Relaxed structures: Pnma CaSnO3(001) on Imma MgB7(010)

1 cell of CaSnO3(001) on 1 of MgB7(010), with [100] along [100]; the film is strained by +4.8% and +2.6% in the plane and −3.0% along its normal. The learned potential PET-MAD placed the film on the substrate, for up to three pairs of terminations. DFT then relaxed up to 6 Å on each side of the interface, with the rest of the substrate held and the rest of the film rigid, and the same atoms of each slab alone.

The interface (112 B, 14 Ca, 16 Mg, 42 O and 14 Sn atoms), relaxed in r2SCAN+rVV10:
198
Lattice="5.9545 0 0 0 8.0925 0 0 0 53.76" pbc="T T F"
Mg 4.498 1.989 7.304
Mg 5.935 5.217 7.776
B 5.944 7.854 8.218
B 3 4.261 8.289
B 0.029 3.065 8.531
B 2.958 0.984 8.676
B 0.026 1.389 8.977
B 2.97 2.672 8.979
B 4.498 0.346 9.073
B 1.458 0.353 9.069
B 1.521 3.699 9.074
B 4.454 3.698 9.104
B 2.051 5.392 9.267
B 3.911 5.39 9.277
B 0.949 6.776 9.291
B 5.014 6.773 9.297
B 0.932 1.325 10.562
B 5.027 1.327 10.573
B 2.05 2.719 10.574
B 3.91 2.719 10.592
B 1.515 4.409 10.736
B 1.471 7.732 10.737
B 4.482 7.734 10.743
B 4.447 4.406 10.752
B 2.979 5.47 10.789
B 0.001 6.676 10.803
B 0.002 4.97 11.422
B 2.977 7.168 11.427
B 0.001 0.204 11.639
B 2.977 3.841 11.64
Mg 2.977 1.097 12.505
Mg 0 2.95 12.505
Mg 1.489 6.069 12.505
Mg 4.466 6.069 12.505
B 0 0.198 13.376
B 2.977 3.848 13.376
B 0 4.98 13.633
B 2.977 7.159 13.633
B 2.977 5.473 14.248
B 0 6.666 14.248
B 1.506 4.408 14.295
B 4.448 4.408 14.295
B 1.471 7.731 14.295
B 4.484 7.731 14.295
B 0.927 1.322 14.443
B 5.027 1.322 14.443
B 2.05 2.724 14.443
B 3.904 2.724 14.443
B 2.05 5.368 15.775
B 3.904 5.368 15.775
B 0.927 6.771 15.775
B 5.027 6.771 15.775
B 1.471 0.361 15.924
B 4.484 0.361 15.924
B 1.506 3.685 15.923
B 4.448 3.685 15.923
B 0 1.427 15.97
B 2.977 2.619 15.97
B 2.977 0.934 16.585
B 0 3.113 16.585
B 2.977 4.244 16.842
B 0 7.894 16.842
Mg 1.489 2.023 17.713
Mg 4.466 2.023 17.713
Mg 0 5.143 17.713
Mg 2.977 6.996 17.713
B 2.977 4.244 18.584
B 0 7.894 18.584
B 2.977 0.934 18.841
B 0 3.113 18.841
B 1.471 0.361 19.503
B 4.483 0.361 19.503
B 0 1.427 19.456
B 2.977 2.619 19.456
B 1.506 3.685 19.503
B 4.448 3.685 19.503
B 2.05 5.368 19.651
B 3.904 5.368 19.651
B 0.927 6.771 19.651
B 5.027 6.771 19.651
B 0.927 1.322 20.983
B 5.027 1.322 20.983
B 2.05 2.724 20.983
B 3.904 2.724 20.983
B 1.506 4.408 21.131
B 4.448 4.408 21.131
B 1.471 7.731 21.131
B 4.483 7.731 21.131
B 2.977 5.473 21.178
B 0 6.666 21.178
B 0 4.98 21.794
B 2.977 7.159 21.794
B 0 0.198 22.05
B 2.977 3.848 22.05
Mg 2.977 1.097 22.921
Mg 0 2.95 22.921
Mg 1.489 6.069 22.921
Mg 4.466 6.069 22.921
B 5.949 0.217 23.796
B 2.991 3.832 23.79
B 0 4.979 24.04
B 2.979 7.164 24.051
B 2.983 5.461 24.644
B 1.515 4.397 24.675
B 4.454 4.402 24.716
B 5.947 6.673 24.677
B 1.46 7.738 24.699
B 4.487 7.744 24.734
B 0.923 1.339 24.855
B 5.036 1.343 24.878
B 2.061 2.719 24.857
B 3.915 2.723 24.888
B 2.007 5.329 26.114
B 3.929 5.337 26.16
B 0.911 6.766 26.175
B 5.041 6.777 26.222
B 1.466 0.388 26.293
B 1.494 3.673 26.285
B 4.516 0.396 26.366
B 5.946 1.473 26.41
B 2.992 2.641 26.435
B 4.458 3.682 26.374
B 2.997 0.983 26.951
B 0.003 3.205 27.042
B 2.951 4.211 27.191
B 0.039 8.011 27.264
Mg 2.901 6.911 27.399
Mg 1.423 2.007 28.148
O 0.256 3.52 28.608
O 0.165 0.196 28.68
O 2.137 6.317 29.136
Ca 4.747 2.092 29.471
Sn 2.348 4.3 29.469
Ca 5.72 6.19 29.701
Sn 2.375 0.156 29.751
O 2.418 2.262 30.111
O 4.111 4.672 30.6
O 4.155 7.802 30.684
O 1.109 4.704 31.131
O 1.175 7.84 31.322
O 5.512 2.197 31.698
Sn 5.32 4.223 32.224
Ca 2.731 6.164 32.172
Sn 5.322 0.175 32.298
Ca 1.929 2.24 32.391
O 5.093 6.24 32.8
O 3.541 0.661 33.301
O 3.509 3.835 33.258
O 0.558 0.632 33.891
O 0.558 3.81 33.891
O 2.115 6.268 34.391
Ca 4.939 2.222 34.817
Sn 2.341 0.198 34.924
Sn 2.341 4.245 34.925
Ca 5.698 6.267 35.03
O 2.567 2.221 35.456
O 4.125 4.68 35.957
O 4.126 7.855 35.957
O 1.147 4.681 36.562
O 1.147 7.855 36.561
O 5.546 2.222 37.062
Ca 2.721 6.267 37.488
Sn 5.318 0.199 37.595
Sn 5.319 4.244 37.595
Ca 1.963 2.221 37.702
O 5.093 6.268 38.127
O 3.535 0.633 38.629
O 3.533 3.811 38.627
O 0.558 0.632 39.233
O 0.558 3.81 39.233
O 2.115 6.268 39.733
Ca 4.939 2.222 40.159
Sn 2.341 0.198 40.266
Sn 2.341 4.245 40.266
Ca 5.698 6.267 40.372
O 2.567 2.221 40.797
O 4.125 4.68 41.299
O 4.126 7.855 41.299
O 1.107 4.686 41.909
O 1.107 7.849 41.909
O 5.548 2.222 42.44
Ca 2.69 6.267 42.797
Sn 5.293 0.196 42.968
Ca 1.927 2.221 43.018
Sn 5.294 4.246 42.968
O 5.011 6.267 43.505
O 3.406 0.543 43.759
O 3.405 3.899 43.756
O 0.485 0.595 44.702
O 0.488 3.843 44.699
O 1.844 6.267 45.278
Sn 2.398 0.204 45.482
Sn 2.398 4.237 45.482
Ca 4.877 2.222 45.816
Ca 5.315 6.27 45.779
O 2.449 2.22 45.925
O 4.094 4.451 46.459
O 4.092 8.079 46.463

The strained slab of Pnma CaSnO3(001) alone (14 Ca, 42 O and 14 Sn atoms), relaxed in r2SCAN+rVV10:
70
Lattice="5.9545 0 0 0 8.0925 0 0 0 32" pbc="T T F"
O 0.613 0.448 7.139
O 0.614 4.076 7.137
O 2.252 6.309 7.672
Ca 5.331 2.263 7.809
Ca 5.779 6.308 7.77
Sn 2.301 0.232 8.116
Sn 2.301 4.292 8.116
O 2.853 2.262 8.32
O 4.215 4.681 8.9
O 4.214 7.935 8.901
O 1.305 4.625 9.84
O 1.306 7.993 9.841
O 5.648 2.262 10.086
Sn 5.368 0.242 10.626
Sn 5.368 4.282 10.626
Ca 2.79 6.308 10.568
Ca 2.012 2.262 10.803
O 5.114 6.309 11.148
O 3.602 0.681 11.685
O 3.602 3.844 11.685
O 0.583 0.673 12.293
O 0.584 3.851 12.293
O 2.141 6.309 12.793
Ca 4.965 2.263 13.219
Sn 2.367 0.239 13.326
Sn 2.367 4.287 13.327
Ca 5.724 6.309 13.432
O 2.593 2.263 13.858
O 4.151 4.721 14.359
O 4.151 7.897 14.359
O 1.173 4.722 14.965
O 1.173 7.896 14.963
O 5.571 2.263 15.465
Ca 2.746 6.308 15.89
Sn 5.343 0.24 15.997
Sn 5.344 4.285 15.997
Ca 1.988 2.263 16.104
O 5.119 6.309 16.529
O 3.561 0.674 17.031
O 3.559 3.852 17.029
O 0.583 0.673 17.635
O 0.584 3.851 17.635
O 2.141 6.309 18.135
Ca 4.965 2.263 18.561
Sn 2.367 0.239 18.668
Sn 2.367 4.287 18.669
Ca 5.724 6.309 18.774
O 2.593 2.263 19.2
O 4.151 4.721 19.701
O 4.151 7.897 19.701
O 1.133 4.728 20.311
O 1.133 7.891 20.311
O 5.573 2.263 20.842
Ca 2.716 6.308 21.199
Sn 5.319 0.237 21.37
Ca 1.953 2.262 21.42
Sn 5.319 4.287 21.37
O 5.037 6.308 21.907
O 3.432 0.584 22.162
O 3.431 3.94 22.158
O 0.511 0.636 23.104
O 0.514 3.884 23.101
O 1.869 6.308 23.68
Sn 2.424 0.245 23.884
Sn 2.424 4.278 23.884
Ca 4.903 2.263 24.218
Ca 5.341 6.312 24.181
O 2.475 2.261 24.327
O 4.117 0.028 24.865
O 4.119 4.492 24.861
